IrTeBr (Pmmn)

IrTeBr was derived from IrSBr (Pmmn; itself a constructed crystal) by replacing S by Te.

r2SCAN+D3(BJ): meta-GGA DFT (our DFT code), gave the structure
rVV10: plane-wave DFT (our DFT code), relaxed for itself

Computing times, on virtual CPUs of a shared AMD EPYC server
Method | k-points | One run
r2SCAN+D3(BJ) (our DFT code) | 10×8×5 | 82 s on 1 CPU
r2SCAN+D3(BJ) (VASP) | 10×8×5 | not given
rVV10 (our DFT code) | 10×8×5 | 51 s on 1 CPU
r2SCAN-L (VASP) | 10×8×5 | not given
r2SCAN+rVV10 (VASP) | 10×8×5 | not given
HSE06+D3(BJ) (our DFT code) | 10×8×5 | 72 s on 8 CPUs
One run is the wall time to compute the 6-atom cell from scratch, at fixed geometry with those k-points, plus any analysis of its bands, orbitals and charges, which differs between methods.

The formation energy's elemental references include the Br2 molecule. The density of states is a broadened average over interpolated bands, and can be 20% or more from the value at the Fermi level itself.

The crystal is orthorhombic (Pmmn). Its primitive cell in JSON:
{"lattice_angstrom": [[3.8459, 0.0, 0.0], [0.0, 5.2214, 0.0], [0.0, 0.0, 7.5782]], "species": ["Te", "Te", "Br", "Br", "Ir", "Ir"], "fractional": [[0.0, 0.5, 0.0774], [0.5, 0.0, 0.9226], [0.0, 0.5, 0.6199], [0.5, 0.0, 0.3801], [0.0, 0.0, 0.1508], [0.5, 0.5, 0.8492]]}

Property | r2SCAN+D3(BJ) | rVV10
Formation energy (eV/atom) | −0.402 | −0.317
Volume per atom (Å³) | 25.36 | 26.44
Bulk modulus (GPa) | n/a | 41
Density of states at E_F (states/eV per atom) | 0.14 | 0.22
Shear modulus (GPa) | n/a | 24
Highest phonon at Γ (cm⁻¹) | n/a | 191

It has no band gap in r2SCAN+D3(BJ).

At 0 K, rVV10 finds no imaginary vibration at the zone centre.